Relaxed surfaces of Sr2ZnSn3 (P63/mmc)

Miller indices refer to the conventional cell with roughly a = 4.6 Å, c = 19.1 Å. A slab's termination, or an adsorbate's site, needn't be the most stable one. Unless it was free, the lattice is the bulk crystal's, which may come from another functional.

A (10-14) slab (18 Sn, 12 Sr and 6 Zn atoms), relaxed in RPBE:
36
Lattice="4.7156 0 0 0 25.9405 0 0 0 23.5735" pbc="T T F"
Sn 2.358 7.06 7.69
Sn 2.358 20.463 8.051
Sn 0 13.608 8.304
Zn 0 0.965 8.384
Sr 2.358 3.47 8.522
Sr 2.358 16.18 8.563
Sn 0 18.852 8.701
Sr 0 23.008 8.688
Sr 0 10.02 8.876
Sn 2.358 25.709 8.928
Sn 0 6.564 9.396
Zn 2.358 12.752 9.376
Sn 0 4.022 10.901
Zn 2.358 24.081 11.193
Sn 2.358 10.821 11.389
Sn 0 17.827 11.568
Sr 2.358 20.41 11.65
Sr 0 0.629 11.743
Sr 2.358 7.31 11.83
Sr 0 13.47 11.924
Sn 2.358 16.053 12.005
Sn 0 23.059 12.184
Zn 0 9.799 12.38
Sn 2.358 3.916 12.673
Sn 2.358 1.375 14.178
Zn 0 21.127 14.197
Sn 0 8.17 14.646
Sr 2.358 23.86 14.697
Sr 2.358 10.871 14.885
Sn 2.358 15.027 14.872
Sr 0 17.699 15.01
Sr 0 4.469 15.051
Zn 2.358 6.974 15.19
Sn 2.358 20.271 15.27
Sn 0 13.416 15.522
Sn 0 0.879 15.883

A (10-14) slab with H added as an adsorbate (1 H, 36 Sn, 24 Sr and 12 Zn atoms), relaxed in RPBE with the first 46 atoms held:
73
Lattice="9.4312 0 0 0 25.9405 0 0 0 23.5735" pbc="T T F"
Sn 2.358 7.06 6.44
Sn 7.073 7.06 6.44
Sn 2.358 20.463 6.801
Sn 7.073 20.463 6.801
Zn 0 0.965 7.134
Zn 4.716 0.965 7.134
Sn 0 13.608 7.054
Sn 4.716 13.608 7.054
Sr 2.358 3.47 7.272
Sr 7.073 3.47 7.272
Sr 2.358 16.18 7.313
Sr 7.073 16.18 7.313
Sr 0 23.008 7.438
Sr 4.716 23.008 7.438
Sn 0 18.852 7.451
Sn 4.716 18.852 7.451
Sr 0 10.02 7.626
Sr 4.716 10.02 7.626
Sn 2.358 25.709 7.678
Sn 7.073 25.709 7.678
Sn 0 6.564 8.146
Sn 4.716 6.564 8.146
Zn 2.358 12.752 8.126
Zn 7.073 12.752 8.126
Sn 0 4.022 9.651
Sn 4.716 4.022 9.651
Zn 2.358 24.081 9.943
Zn 7.073 24.081 9.943
Sn 2.358 10.821 10.139
Sn 7.073 10.821 10.139
Sn 0 17.827 10.318
Sn 4.716 17.827 10.318
Sr 2.358 20.41 10.4
Sr 7.073 20.41 10.4
Sr 0 0.629 10.493
Sr 4.716 0.629 10.493
Sr 2.358 7.31 10.58
Sr 7.073 7.31 10.58
Sr 0 13.47 10.674
Sr 4.716 13.47 10.674
Sn 2.358 16.053 10.755
Sn 7.073 16.053 10.755
Sn 0 23.059 10.934
Sn 4.716 23.059 10.934
Zn 0 9.799 11.13
Zn 4.716 9.799 11.13
Sn 2.358 3.913 11.381
Sn 7.074 3.955 11.484
Sn 2.358 1.38 12.921
Sn 7.074 1.385 12.923
Zn 0 21.125 12.939
Zn 4.715 21.126 12.94
Sn -0.001 8.133 13.373
Sn 4.711 8.127 13.373
Sr 2.356 23.86 13.45
Sr 7.075 23.866 13.445
Sr 2.358 10.833 13.637
Sr 7.072 10.842 13.615
Sn 2.357 15.021 13.625
Sn 7.073 15.007 13.621
Sr 0 17.693 13.757
Sr 4.715 17.694 13.757
Sr 0.126 4.445 13.861
Sr 4.593 4.441 13.863
Zn 7.073 6.972 13.901
Zn 2.354 6.989 13.966
Sn 2.358 20.272 14.035
Sn 7.073 20.271 14.03
Sn 0.004 13.391 14.254
Sn 4.711 13.392 14.254
Sn 0.003 0.862 14.624
Sn 4.714 0.854 14.622
H 2.333 5.473 14.766

A (10-14) slab with H added as an adsorbate (1 H, 36 Sn, 24 Sr and 12 Zn atoms), relaxed in RPBE with the first 46 atoms held:
73
Lattice="9.4312 0 0 0 25.9405 0 0 0 23.5735" pbc="T T F"
Sn 2.358 7.06 6.44
Sn 7.073 7.06 6.44
Sn 2.358 20.463 6.801
Sn 7.073 20.463 6.801
Zn 0 0.965 7.134
Zn 4.716 0.965 7.134
Sn 0 13.608 7.054
Sn 4.716 13.608 7.054
Sr 2.358 3.47 7.272
Sr 7.073 3.47 7.272
Sr 2.358 16.18 7.313
Sr 7.073 16.18 7.313
Sr 0 23.008 7.438
Sr 4.716 23.008 7.438
Sn 0 18.852 7.451
Sn 4.716 18.852 7.451
Sr 0 10.02 7.626
Sr 4.716 10.02 7.626
Sn 2.358 25.709 7.678
Sn 7.073 25.709 7.678
Sn 0 6.564 8.146
Sn 4.716 6.564 8.146
Zn 2.358 12.752 8.126
Zn 7.073 12.752 8.126
Sn 0 4.022 9.651
Sn 4.716 4.022 9.651
Zn 2.358 24.081 9.943
Zn 7.073 24.081 9.943
Sn 2.358 10.821 10.139
Sn 7.073 10.821 10.139
Sn 0 17.827 10.318
Sn 4.716 17.827 10.318
Sr 2.358 20.41 10.4
Sr 7.073 20.41 10.4
Sr 0 0.629 10.493
Sr 4.716 0.629 10.493
Sr 2.358 7.31 10.58
Sr 7.073 7.31 10.58
Sr 0 13.47 10.674
Sr 4.716 13.47 10.674
Sn 2.358 16.053 10.755
Sn 7.073 16.053 10.755
Sn 0 23.059 10.934
Sn 4.716 23.059 10.934
Zn 0 9.799 11.13
Zn 4.716 9.799 11.13
Sn 2.358 3.889 11.42
Sn 7.073 3.899 11.422
Zn 4.77 21.037 12.833
Zn 9.377 21.037 12.833
Sn 2.358 1.335 12.917
Sn 7.073 1.348 12.915
Sn 0.001 8.163 13.393
Sn 4.714 8.163 13.393
Sr 2.358 23.813 13.452
Sr 7.073 23.847 13.46
Sr 2.358 10.848 13.635
Sr 7.073 10.858 13.638
Sn 2.358 15.048 13.635
Sn 7.073 14.995 13.62
Sr 0.003 4.448 13.799
Sr 4.713 4.448 13.799
Sr 4.795 17.678 13.767
Sr 9.351 17.678 13.767
Zn 2.358 6.952 13.934
Zn 7.073 6.964 13.93
Sn 2.358 20.223 14.013
Sn 7.073 20.294 14.065
Sn 0.013 13.404 14.265
Sn 4.702 13.404 14.265
Sn 0 0.865 14.633
Sn 4.716 0.865 14.633
H 2.358 21.7 15.075
